Relaxed structures from a DFT study of an adlayer of CH3 on Si-terminated tetragonal WSi2(112)

They can include metastable forms and reference structures, such as a clean host or a free molecule. Learned potentials proposed many of the starting structures, and made any amorphous part.

A slab (C14H42Si60W24), relaxed in rev-vdW-DF2 with the first 48 atoms held:
140
Lattice="12.8777 0 0 -3.2607 9.6582 0 0 0 25" pbc="T T F"
Si 3.079 3.092 6
Si 9.518 3.092 6
Si -0.154 6.311 6
Si 6.285 6.311 6
Si 3.051 9.531 6
Si 9.49 9.531 6
Si 5.51 2.3 6.67
Si 11.949 2.3 6.67
Si 2.276 5.519 6.67
Si 8.715 5.519 6.67
Si -0.957 8.739 6.67
Si 5.482 8.739 6.67
W 1.479 1.485 7.322
W 7.918 1.485 7.322
W 4.685 4.705 7.322
W 11.124 4.705 7.322
W 1.451 7.924 7.322
W 7.89 7.924 7.322
Si 3.887 0.671 7.973
Si 10.326 0.671 7.973
Si 0.654 3.89 7.973
Si 7.093 3.89 7.973
Si 3.86 7.109 7.973
Si 10.299 7.109 7.973
Si 3.085 3.098 8.643
Si 9.524 3.098 8.643
Si -0.148 6.317 8.643
Si 6.29 6.317 8.643
Si 3.057 9.537 8.643
Si 9.496 9.537 8.643
W 5.493 2.283 9.294
W 11.932 2.283 9.294
W 2.26 5.503 9.294
W 8.699 5.503 9.294
W -0.973 8.722 9.294
W 5.465 8.722 9.294
Si 1.462 1.468 9.946
Si 7.901 1.468 9.946
Si 4.668 4.688 9.946
Si 11.107 4.688 9.946
Si 1.435 7.907 9.946
Si 7.874 7.907 9.946
Si 3.893 0.676 10.616
Si 10.332 0.676 10.616
Si 0.66 3.896 10.616
Si 7.099 3.896 10.616
Si 3.866 7.115 10.616
Si 10.304 7.115 10.616
W 3.066 3.12 11.214
W 9.51 3.089 11.216
W -0.147 6.309 11.222
W 6.268 6.298 11.203
W 3.084 9.514 11.294
W 9.497 9.532 11.349
Si 5.463 2.334 11.915
Si 2.269 5.502 11.93
Si 8.676 5.482 11.991
Si -0.976 8.698 11.989
Si 5.469 8.693 11.976
Si 11.883 2.316 12.056
Si 7.968 1.495 12.599
Si 1.556 1.608 12.592
Si 4.714 4.731 12.618
Si 11.173 4.746 12.591
Si 7.881 7.8 12.581
Si 1.472 7.849 12.658
W 3.898 0.722 13.074
W 7.083 3.88 13.149
W 10.364 0.613 13.189
W 0.705 3.996 13.181
W 3.906 7.069 13.225
W 10.321 7.077 13.229
Si 6.155 0.033 13.762
Si 9.491 9.387 13.922
Si 5.391 2.429 14.542
Si 8.987 2.492 14.507
H 0.251 2.656 14.51
Si 2.947 2.838 14.454
Si 9.214 4.867 14.472
Si 2.465 5.352 14.506
Si 6.021 5.804 14.469
Si -0.359 6.059 14.463
Si 6.215 8.193 14.46
Si -0.126 8.415 14.529
H -1.266 3.801 14.857
H 1.894 0.559 15.042
C -0.57 3.039 15.212
H 3.707 7.493 15.167
C 9.228 7.668 15.218
C 3.379 8.602 15.213
Si 11.284 1.458 15.269
H 8.423 6.931 15.271
C 0.868 0.444 15.41
H 8.675 8.56 15.568
H 2.448 8.54 15.791
H 4.139 9.086 15.828
H 0.647 1.409 15.851
H 9.986 7.508 15.99
H -0.108 3.342 16.151
H -2.422 9.388 16.234
C 8.473 2.155 16.324
C 5.699 5.425 16.322
C 5.478 1.884 16.4
C 2.58 2.67 16.368
H 5.262 4.422 16.379
C 9.188 4.974 16.42
C 2.402 5.622 16.405
C -0.719 5.872 16.366
C 6.197 8.345 16.402
C 0.045 8.66 16.444
H 8.23 1.1 16.482
H 3.492 0.057 16.645
H 6.246 1.122 16.551
H 7.601 2.757 16.573
H 1.601 3.077 16.638
H -1.589 6.48 16.629
H 2.242 6.682 16.64
H 4.527 1.432 16.669
H 2.608 1.643 16.74
H -0.948 4.859 16.695
H 6.231 9.39 16.707
H 9.991 4.351 16.832
H 8.242 4.557 16.771
H 5.025 6.116 16.831
H 7.075 7.836 16.824
H 3.324 3.246 16.932
H 1.614 5.043 16.888
H 3.352 5.326 16.855
H 6.64 5.416 16.888
H 9.286 5.968 16.863
H 5.319 7.895 16.871
H 0.88 8.084 16.864
H 9.257 2.434 17.035
H 0.108 6.23 16.981
H -0.852 8.363 17
C 11.409 1.027 17.145
H 5.671 2.696 17.115
H 8.481 9.653 17.314
H 12.165 1.697 17.582
H 10.481 1.156 17.709

A slab (C14H42Si60W24), relaxed in rev-vdW-DF2 with the first 48 atoms held:
140
Lattice="12.8777 0 0 -3.2607 9.6582 0 0 0 25" pbc="T T F"
Si 3.079 3.092 6
Si 9.518 3.092 6
Si -0.154 6.311 6
Si 6.285 6.311 6
Si 3.051 9.531 6
Si 9.49 9.531 6
Si 5.51 2.3 6.67
Si 11.949 2.3 6.67
Si 2.276 5.519 6.67
Si 8.715 5.519 6.67
Si -0.957 8.739 6.67
Si 5.482 8.739 6.67
W 1.479 1.485 7.322
W 7.918 1.485 7.322
W 4.685 4.705 7.322
W 11.124 4.705 7.322
W 1.451 7.924 7.322
W 7.89 7.924 7.322
Si 3.887 0.671 7.973
Si 10.326 0.671 7.973
Si 0.654 3.89 7.973
Si 7.093 3.89 7.973
Si 3.86 7.109 7.973
Si 10.299 7.109 7.973
Si 3.085 3.098 8.643
Si 9.524 3.098 8.643
Si -0.148 6.317 8.643
Si 6.29 6.317 8.643
Si 3.057 9.537 8.643
Si 9.496 9.537 8.643
W 5.493 2.283 9.294
W 11.932 2.283 9.294
W 2.26 5.503 9.294
W 8.699 5.503 9.294
W -0.973 8.722 9.294
W 5.465 8.722 9.294
Si 1.462 1.468 9.946
Si 7.901 1.468 9.946
Si 4.668 4.688 9.946
Si 11.107 4.688 9.946
Si 1.435 7.907 9.946
Si 7.874 7.907 9.946
Si 3.893 0.676 10.616
Si 10.332 0.676 10.616
Si 0.66 3.896 10.616
Si 7.099 3.896 10.616
Si 3.866 7.115 10.616
Si 10.304 7.115 10.616
W 3.078 3.099 11.221
W 9.517 3.099 11.221
W 3.035 9.541 11.223
W 9.474 9.541 11.223
W -0.14 6.29 11.253
W 6.298 6.29 11.253
Si 5.529 2.211 12.001
Si 11.968 2.212 12.001
Si 2.259 5.514 11.962
Si 8.698 5.514 11.962
Si -1.029 8.787 11.964
Si 5.41 8.787 11.964
Si 1.547 1.554 12.566
Si 7.986 1.553 12.566
Si 4.738 4.684 12.57
Si 11.177 4.684 12.57
Si 1.49 7.965 12.695
Si 7.929 7.965 12.696
W 3.882 7.136 13.122
W 10.32 7.136 13.122
W 3.875 0.688 13.219
W 10.313 0.687 13.219
W 0.73 3.884 13.228
W 7.169 3.884 13.228
Si -0.189 6.419 13.744
Si 6.25 6.42 13.743
Si 5.117 2.651 14.499
Si 11.556 2.651 14.499
Si 3.117 5.059 14.468
Si 9.556 5.058 14.467
Si 2.648 2.622 14.57
Si 9.087 2.62 14.57
Si -0.833 8.578 14.58
Si 5.605 8.579 14.58
Si 2.529 9.003 14.722
Si 8.966 9.004 14.722
H 0.503 1.593 14.994
H 6.944 1.592 14.993
H 0.631 4.254 15.215
H 7.071 4.254 15.214
C 0.262 5.337 15.227
C 6.701 5.337 15.226
C 0.503 0.625 15.505
C 6.942 0.625 15.507
H 1.572 0.429 15.611
H 8.009 0.427 15.617
H -0.679 5.26 15.779
H 5.759 5.259 15.777
H 0.998 5.865 15.834
H 7.436 5.865 15.833
C 5.361 2.841 16.419
C 11.8 2.84 16.419
C 3.136 5.465 16.353
C 9.575 5.466 16.352
H 2.861 6.515 16.449
H 9.299 6.515 16.446
H 0.171 0.758 16.541
H 6.606 0.76 16.54
C 2.518 2.355 16.493
C 8.957 2.355 16.493
C -1.052 8.137 16.461
C 5.387 8.136 16.461
C 1.874 8.494 16.461
C 8.312 8.495 16.462
H 1.239 7.616 16.55
H 7.677 7.617 16.551
H -2.121 7.977 16.602
H 4.318 7.977 16.603
H 2.921 1.363 16.74
H 9.361 1.364 16.741
H -0.026 3.004 16.658
H 6.413 3.004 16.658
H -0.554 7.202 16.736
H 5.884 7.2 16.734
H 4.811 3.691 16.824
H 11.249 3.689 16.825
H 4.155 5.388 16.754
H 10.593 5.389 16.754
H 1.291 9.362 16.804
H 7.73 9.363 16.806
H 5.02 1.943 16.945
H 11.46 1.941 16.945
H 1.496 2.394 16.872
H 7.935 2.394 16.872
H 2.471 4.867 16.986
H 8.909 4.868 16.985
H 3.093 3.084 17.06
H 9.532 3.085 17.059
H 2.701 8.388 17.178
H 9.14 8.387 17.177
H -0.725 8.915 17.163
H 5.716 8.912 17.163

A slab (C14H42Si60W24), relaxed in rev-vdW-DF2 with the first 48 atoms held:
140
Lattice="12.8777 0 0 -3.2607 9.6582 0 0 0 25" pbc="T T F"
Si 3.079 3.092 6
Si 9.518 3.092 6
Si -0.154 6.311 6
Si 6.285 6.311 6
Si 3.051 9.531 6
Si 9.49 9.531 6
Si 5.51 2.3 6.67
Si 11.949 2.3 6.67
Si 2.276 5.519 6.67
Si 8.715 5.519 6.67
Si -0.957 8.739 6.67
Si 5.482 8.739 6.67
W 1.479 1.485 7.322
W 7.918 1.485 7.322
W 4.685 4.705 7.322
W 11.124 4.705 7.322
W 1.451 7.924 7.322
W 7.89 7.924 7.322
Si 3.887 0.671 7.973
Si 10.326 0.671 7.973
Si 0.654 3.89 7.973
Si 7.093 3.89 7.973
Si 3.86 7.109 7.973
Si 10.299 7.109 7.973
Si 3.085 3.098 8.643
Si 9.524 3.098 8.643
Si -0.148 6.317 8.643
Si 6.29 6.317 8.643
Si 3.057 9.537 8.643
Si 9.496 9.537 8.643
W 5.493 2.283 9.294
W 11.932 2.283 9.294
W 2.26 5.503 9.294
W 8.699 5.503 9.294
W -0.973 8.722 9.294
W 5.465 8.722 9.294
Si 1.462 1.468 9.946
Si 7.901 1.468 9.946
Si 4.668 4.688 9.946
Si 11.107 4.688 9.946
Si 1.435 7.907 9.946
Si 7.874 7.907 9.946
Si 3.893 0.676 10.616
Si 10.332 0.676 10.616
Si 0.66 3.896 10.616
Si 7.099 3.896 10.616
Si 3.866 7.115 10.616
Si 10.304 7.115 10.616
W 9.514 3.083 11.221
W -0.15 6.321 11.233
W 6.272 6.306 11.213
W 3.074 3.09 11.269
W 3.034 9.516 11.295
W 9.489 9.515 11.276
Si 5.462 2.31 11.931
Si 2.27 5.489 11.94
Si -0.953 8.688 11.935
Si 11.884 2.314 12.044
Si 8.693 5.484 11.959
Si 5.487 8.716 11.971
Si 1.431 1.628 12.559
Si 11.155 4.718 12.567
Si 4.729 4.75 12.629
Si 1.553 7.82 12.608
Si 7.906 7.808 12.606
Si 7.981 1.519 12.72
W 7.104 3.904 13.134
W 10.374 0.653 13.204
W 0.673 4.02 13.181
W 10.372 7.041 13.207
W 3.935 7.103 13.216
W 3.82 0.761 13.268
Si 6.223 0.139 13.765
Si 9.504 9.482 13.822
C 1.5 0.832 14.292
Si 9.164 2.741 14.513
Si 3.17 3.058 14.495
Si 9.043 5.116 14.497
Si 2.498 5.388 14.508
Si 6.049 5.819 14.468
Si -0.483 5.916 14.463
Si 0.101 8.162 14.527
Si 6.247 8.207 14.497
H -1.382 9.486 14.5
Si 5.588 2.471 14.593
H 0.54 2.735 14.734
H -1.076 3.688 14.767
H 4.027 0.514 14.933
H 3.709 7.529 15.138
H 1.458 1.352 15.244
H 10.133 7.215 15.17
C 3.355 8.632 15.194
Si 11.422 1.417 15.258
C -0.414 2.976 15.281
C 9.616 8.236 15.264
H 8.628 7.98 15.646
H 2.43 8.52 15.771
H 4.097 9.113 15.835
H -2.657 8.701 16.054
H 4.783 4.603 16.194
H -0.135 3.372 16.259
C 5.646 5.276 16.269
C -0.929 5.647 16.329
C 5.704 1.927 16.445
C 8.796 2.404 16.385
C 2.735 2.697 16.376
H 11.23 4.826 16.433
C 8.769 5.576 16.364
C 2.351 5.792 16.384
C 6.141 8.368 16.436
C 0.058 8.571 16.44
H 7.9 6.23 16.468
H 1.764 6.705 16.53
H 6.57 1.278 16.607
H 8.629 1.337 16.574
H 2.878 1.641 16.634
H 1.707 2.966 16.646
H 4.81 1.366 16.724
H 7.907 2.942 16.717
H 6.482 4.687 16.655
H -1.411 6.54 16.739
H -0.843 9.164 16.671
H 0.912 9.204 16.713
H 6.12 9.415 16.749
H 3.344 5.964 16.815
H 9.62 6.099 16.805
H 5.258 7.875 16.855
H 7.014 7.898 16.913
H 9.631 2.734 17.022
H 3.396 3.285 17.03
H 8.581 4.691 16.976
H 1.872 4.99 16.953
H -0.06 5.419 16.957
H 5.411 6.051 17.006
C 11.736 0.902 17.068
H 5.789 2.781 17.128
H 0.06 7.702 17.103
H -0.047 0.952 17.2
H 8.125 9.58 17.396
H 11.31 1.668 17.736

A slab (C16H48Si60W24), relaxed in rev-vdW-DF2 with the first 48 atoms held:
148
Lattice="12.8777 0 0 -3.2607 9.6582 0 0 0 25" pbc="T T F"
Si 3.079 3.092 6
Si 9.518 3.092 6
Si -0.154 6.311 6
Si 6.285 6.311 6
Si 3.051 9.531 6
Si 9.49 9.531 6
Si 5.51 2.3 6.67
Si 11.949 2.3 6.67
Si 2.276 5.519 6.67
Si 8.715 5.519 6.67
Si -0.957 8.739 6.67
Si 5.482 8.739 6.67
W 1.479 1.485 7.322
W 7.918 1.485 7.322
W 4.685 4.705 7.322
W 11.124 4.705 7.322
W 1.451 7.924 7.322
W 7.89 7.924 7.322
Si 3.887 0.671 7.973
Si 10.326 0.671 7.973
Si 0.654 3.89 7.973
Si 7.093 3.89 7.973
Si 3.86 7.109 7.973
Si 10.299 7.109 7.973
Si 3.085 3.098 8.643
Si 9.524 3.098 8.643
Si -0.148 6.317 8.643
Si 6.29 6.317 8.643
Si 3.057 9.537 8.643
Si 9.496 9.537 8.643
W 5.493 2.283 9.294
W 11.932 2.283 9.294
W 2.26 5.503 9.294
W 8.699 5.503 9.294
W -0.973 8.722 9.294
W 5.465 8.722 9.294
Si 1.462 1.468 9.946
Si 7.901 1.468 9.946
Si 4.668 4.688 9.946
Si 11.107 4.688 9.946
Si 1.435 7.907 9.946
Si 7.874 7.907 9.946
Si 3.893 0.676 10.616
Si 10.332 0.676 10.616
Si 0.66 3.896 10.616
Si 7.099 3.896 10.616
Si 3.866 7.115 10.616
Si 10.304 7.115 10.616
W 9.51 3.102 11.211
W -0.165 6.31 11.213
W 6.273 6.304 11.22
W 3.077 3.066 11.267
W 9.499 9.507 11.271
W 3.042 9.535 11.389
Si 2.253 5.457 11.945
Si 8.668 5.483 11.941
Si -0.965 8.684 11.927
Si 11.909 2.315 12.015
Si 5.484 8.715 11.986
Si 5.467 2.29 12.099
Si 1.456 1.583 12.546
Si 1.484 7.745 12.549
Si 8.025 1.6 12.573
Si 4.72 4.728 12.605
Si 11.143 4.707 12.569
Si 7.9 7.822 12.584
W 10.405 0.68 13.178
W 0.653 3.962 13.162
W 7.099 3.971 13.191
W 10.354 7.045 13.212
W 3.902 7.056 13.205
W 3.856 0.716 13.384
Si 9.547 9.461 13.779
Si 2.94 9.389 13.886
C 1.534 0.792 14.343
Si 9.408 2.838 14.348
Si 2.968 2.947 14.392
Si -0.185 8.07 14.395
Si 2.588 5.182 14.498
Si 9.037 5.163 14.47
Si -0.517 5.806 14.484
Si 5.99 6.022 14.457
Si 6.261 8.347 14.535
H 8.066 0.212 14.721
H 0.549 2.797 14.719
H -1.145 3.628 14.855
H -1.418 9.547 14.861
H 3.866 0.291 15.035
H 6.993 3.274 14.985
H 5.17 3.835 15.022
H 3.499 7.06 15.096
H 1.365 1.457 15.185
H 7.7 1.753 15.233
H 10.012 7.162 15.165
C 2.917 8.056 15.216
C 9.543 8.209 15.221
C 7.268 0.767 15.287
Si 11.52 1.313 15.251
C -0.423 2.93 15.294
Si 5.325 1.441 15.365
C 5.937 3.181 15.434
H 1.903 7.714 15.411
H 8.515 8.005 15.531
H -2.767 8.654 16.042
H 3.386 8.37 16.152
H 7.329 0.376 16.301
C 2.712 2.623 16.33
C 9.259 2.634 16.342
H -0.112 3.296 16.277
C 8.656 5.465 16.343
C 5.431 5.84 16.331
C 2.208 5.451 16.386
C -1.029 5.612 16.353
C -0.327 8.428 16.354
H 6.168 3.511 16.457
H 4.846 4.939 16.5
H 8.327 6.491 16.533
C 6.149 8.595 16.469
H 2.798 1.56 16.565
H -1.492 4.645 16.554
H 7.83 4.814 16.632
H -1.78 6.359 16.612
H 1.809 6.436 16.637
H 4.768 6.665 16.59
H -0.329 9.492 16.606
H 9.328 1.591 16.665
H 1.739 2.94 16.719
H 1.444 4.728 16.673
H 6.399 9.622 16.729
H 8.321 3.01 16.769
H 10.065 3.197 16.839
H -1.202 7.99 16.835
H 3.468 3.161 16.921
H 0.543 7.982 16.857
H 5.155 8.394 16.886
H 3.081 5.285 17.024
H 9.494 5.256 17.014
H 6.843 7.93 17.001
C 11.918 0.792 17.053
H -0.193 5.735 17.051
H 6.249 5.845 17.061
H 0.131 0.922 17.165
C 5.22 0.922 17.215
H 8.39 9.443 17.381
H 2.101 9.503 17.363
H 4.308 1.212 17.743
H 6.062 1.442 17.704
H 11.445 1.519 17.733

A slab (C16H48Si60W24), relaxed in rev-vdW-DF2 with the first 48 atoms held:
148
Lattice="12.8777 0 0 -3.2607 9.6582 0 0 0 25" pbc="T T F"
Si 3.079 3.092 6
Si 9.518 3.092 6
Si -0.154 6.311 6
Si 6.285 6.311 6
Si 3.051 9.531 6
Si 9.49 9.531 6
Si 5.51 2.3 6.67
Si 11.949 2.3 6.67
Si 2.276 5.519 6.67
Si 8.715 5.519 6.67
Si -0.957 8.739 6.67
Si 5.482 8.739 6.67
W 1.479 1.485 7.322
W 7.918 1.485 7.322
W 4.685 4.705 7.322
W 11.124 4.705 7.322
W 1.451 7.924 7.322
W 7.89 7.924 7.322
Si 3.887 0.671 7.973
Si 10.326 0.671 7.973
Si 0.654 3.89 7.973
Si 7.093 3.89 7.973
Si 3.86 7.109 7.973
Si 10.299 7.109 7.973
Si 3.085 3.098 8.643
Si 9.524 3.098 8.643
Si -0.148 6.317 8.643
Si 6.29 6.317 8.643
Si 3.057 9.537 8.643
Si 9.496 9.537 8.643
W 5.493 2.283 9.294
W 11.932 2.283 9.294
W 2.26 5.503 9.294
W 8.699 5.503 9.294
W -0.973 8.722 9.294
W 5.465 8.722 9.294
Si 1.462 1.468 9.946
Si 7.901 1.468 9.946
Si 4.668 4.688 9.946
Si 11.107 4.688 9.946
Si 1.435 7.907 9.946
Si 7.874 7.907 9.946
Si 3.893 0.676 10.616
Si 10.332 0.676 10.616
Si 0.66 3.896 10.616
Si 7.099 3.896 10.616
Si 3.866 7.115 10.616
Si 10.304 7.115 10.616
W -0.156 6.276 11.244
W 9.494 9.526 11.217
W 3.091 3.099 11.25
W 9.496 3.082 11.273
W 6.272 6.297 11.255
W 3.037 9.536 11.252
Si 11.938 2.267 11.933
Si 8.702 5.474 11.939
Si 5.495 2.264 11.958
Si 2.26 5.477 11.97
Si -1.011 8.724 12.013
Si 5.417 8.695 12.086
Si 1.523 1.468 12.494
Si 1.42 7.914 12.515
Si 8.016 1.477 12.583
Si 11.122 4.626 12.636
Si 4.735 4.717 12.573
Si 7.974 7.989 12.613
W 10.317 7.085 13.149
W 3.913 0.711 13.218
W 10.429 0.697 13.157
W 0.733 3.821 13.237
W 3.787 7.104 13.343
W 7.08 3.969 13.368
Si 6.517 6.357 13.704
Si -0.175 6.251 13.766
C 7.348 1.817 14.332
H 6.336 1.367 14.383
Si 9.771 2.931 14.397
H 0.294 8.911 14.386
Si 9.338 9.168 14.351
H 8.811 0.23 14.524
Si -0.533 1.849 14.521
Si 2.398 2.436 14.546
Si 4.792 2.822 14.474
Si 3.091 4.779 14.539
Si 2.728 9.122 14.455
Si 9.297 5.267 14.57
H 7.2 2.829 14.865
H 1.657 6.403 14.949
H 7.191 9.126 14.859
H 2.031 0.295 14.999
H 7.934 1.399 15.141
H 0.32 3.902 15.22
C -0.115 4.947 15.233
C 2.266 7.265 15.202
Si -1.297 7.66 15.225
C -0.378 9.313 15.228
C 6.15 9.297 15.23
Si 5.391 7.605 15.267
H 1.438 7.973 15.432
C 6.56 4.707 15.538
H -1.157 4.761 15.52
H 5.487 4.921 15.652
H 7.073 5.612 15.863
H 0.444 5.415 16.048
H 2.768 7.117 16.149
H 8.337 7.768 16.123
H 0.161 9.597 16.135
H 9.5 0.129 16.198
C 8.859 8.729 16.182
C 5.159 2.447 16.346
C 9.223 2.686 16.292
H 6.803 3.981 16.319
C 12.066 2.026 16.436
C 2.092 2.179 16.44
C 3.163 9.445 16.361
H 6.212 2.263 16.546
H 8.263 3.166 16.484
C 3.039 4.968 16.488
C 9.356 5.486 16.502
H 7.025 0.663 16.603
H 1.609 1.222 16.637
H 4.628 1.532 16.613
H 9.121 1.651 16.631
H 11.091 1.608 16.666
H 8.212 9.427 16.711
H 1.44 2.97 16.82
H -0.8 3.063 16.798
H 3.746 5.739 16.802
H 9.423 6.538 16.768
H 3.697 8.582 16.762
H 9.751 8.594 16.811
H 10.273 5.008 16.863
H 2.054 5.241 16.888
H 2.234 9.508 16.949
H -0.089 1.457 17.02
H 3.008 2.19 17.028
H 4.853 3.246 17.026
H 9.941 3.156 16.963
H 3.327 4.049 16.987
H 8.531 5.047 17.07
C -0.938 7.242 17.065
C 5.68 7.183 17.127
H 0.156 7.314 17.186
H 6.754 7.341 17.317
H 5.435 6.172 17.467
H -1.27 6.277 17.455
H -1.371 8.036 17.695
H 5.148 7.904 17.767

A slab (C17H51Si60W24), relaxed in rev-vdW-DF2 with the first 48 atoms held:
152
Lattice="12.8777 0 0 -3.2607 9.6582 0 0 0 25" pbc="T T F"
Si 3.079 3.092 6
Si 9.518 3.092 6
Si -0.154 6.311 6
Si 6.285 6.311 6
Si 3.051 9.531 6
Si 9.49 9.531 6
Si 5.51 2.3 6.67
Si 11.949 2.3 6.67
Si 2.276 5.519 6.67
Si 8.715 5.519 6.67
Si -0.957 8.739 6.67
Si 5.482 8.739 6.67
W 1.479 1.485 7.322
W 7.918 1.485 7.322
W 4.685 4.705 7.322
W 11.124 4.705 7.322
W 1.451 7.924 7.322
W 7.89 7.924 7.322
Si 3.887 0.671 7.973
Si 10.326 0.671 7.973
Si 0.654 3.89 7.973
Si 7.093 3.89 7.973
Si 3.86 7.109 7.973
Si 10.299 7.109 7.973
Si 3.085 3.098 8.643
Si 9.524 3.098 8.643
Si -0.148 6.317 8.643
Si 6.29 6.317 8.643
Si 3.057 9.537 8.643
Si 9.496 9.537 8.643
W 5.493 2.283 9.294
W 11.932 2.283 9.294
W 2.26 5.503 9.294
W 8.699 5.503 9.294
W -0.973 8.722 9.294
W 5.465 8.722 9.294
Si 1.462 1.468 9.946
Si 7.901 1.468 9.946
Si 4.668 4.688 9.946
Si 11.107 4.688 9.946
Si 1.435 7.907 9.946
Si 7.874 7.907 9.946
Si 3.893 0.676 10.616
Si 10.332 0.676 10.616
Si 0.66 3.896 10.616
Si 7.099 3.896 10.616
Si 3.866 7.115 10.616
Si 10.304 7.115 10.616
W 9.512 3.114 11.247
W -0.185 6.308 11.206
W 6.286 6.317 11.234
W 9.498 9.516 11.225
W 3.074 3.059 11.253
W 3.048 9.531 11.265
Si 2.272 5.487 11.939
Si 5.479 2.302 12.029
Si 8.68 5.503 11.974
Si -1.002 8.652 11.976
Si 5.508 8.654 11.966
Si 11.877 2.229 12.077
Si 1.454 1.516 12.534
Si 11.184 4.719 12.54
Si 1.446 7.893 12.513
Si 7.907 1.643 12.578
Si 4.718 4.706 12.566
Si 7.956 8.026 12.568
W 3.859 7.035 13.134
W 3.981 0.662 13.247
W 0.738 3.968 13.175
W 7.089 4.037 13.212
W 10.228 0.7 13.274
W 10.234 7.094 13.319
H 0.228 5.79 13.585
Si 3.112 9.485 13.781
C 1.849 0.735 14.238
H 0.357 2.408 14.221
H -2.046 9.487 14.198
C 7.998 0.756 14.275
H 10.337 2.171 14.333
Si 3.075 2.894 14.294
H 5.226 9.419 14.382
Si 5.875 6.233 14.485
Si 9.18 3.369 14.584
Si 2.937 5.118 14.559
C 0.548 6.11 14.638
H 1.541 6.569 14.63
Si -0.581 7.641 14.57
H 2.848 0.26 14.681
H 6.959 2.712 14.727
Si 8.31 5.912 14.663
H 5.392 3.731 14.77
Si 10.709 5.178 14.852
H 1.571 1.298 15.13
H -1.047 3.265 15.128
H 3.729 7.249 15.124
Si 7.031 8.355 15.126
C -0.17 2.627 15.191
C 3.183 8.242 15.201
H 7.976 1.218 15.258
Si 5.079 1.391 15.304
C 6.027 2.997 15.296
Si 11.839 0.907 15.373
H 0.345 5.56 15.54
Si 9.378 8.382 15.48
H 2.195 8.01 15.593
H 0.476 2.891 16.026
H 3.785 8.738 15.965
C 2.954 2.507 16.299
H 6.341 3.399 16.26
C 5.365 5.816 16.317
C 8.953 2.705 16.397
C -0.267 8.243 16.357
H 9.509 1.772 16.482
H 5.037 4.785 16.453
C 2.479 5.325 16.469
H 0.811 8.276 16.529
H 2.957 1.442 16.58
C -1.458 5.007 16.648
C 8.282 5.649 16.601
H 4.515 6.446 16.584
H -0.684 9.226 16.603
H 7.919 2.508 16.698
H 2.034 2.908 16.737
H -0.445 4.602 16.71
H 1.546 4.787 16.673
H 2.306 6.377 16.738
H 7.666 4.777 16.834
C 6.109 8.679 16.811
H 9.141 0.083 16.944
H 3.761 3.004 16.855
H 9.262 5.488 17.046
H 5.188 8.117 16.957
C 5.483 0.843 17.091
H 6.123 6.017 17.07
H 7.855 6.518 17.106
H -0.671 7.531 17.081
H 6.573 0.7 17.169
H 9.352 3.385 17.154
H 10.799 4.319 17.229
H 3.224 4.929 17.159
H -1.458 5.969 17.165
C 11.624 1.256 17.276
C 9.763 8.16 17.367
H 11.297 2.285 17.458
H 1.73 9.604 17.475
H 6.784 8.382 17.63
H -0.223 1.183 17.661
H 10.192 7.203 17.673
H -2.448 8.957 17.72
H 5.228 1.683 17.756
H 11.003 0.585 17.875
H 8.819 8.272 17.917
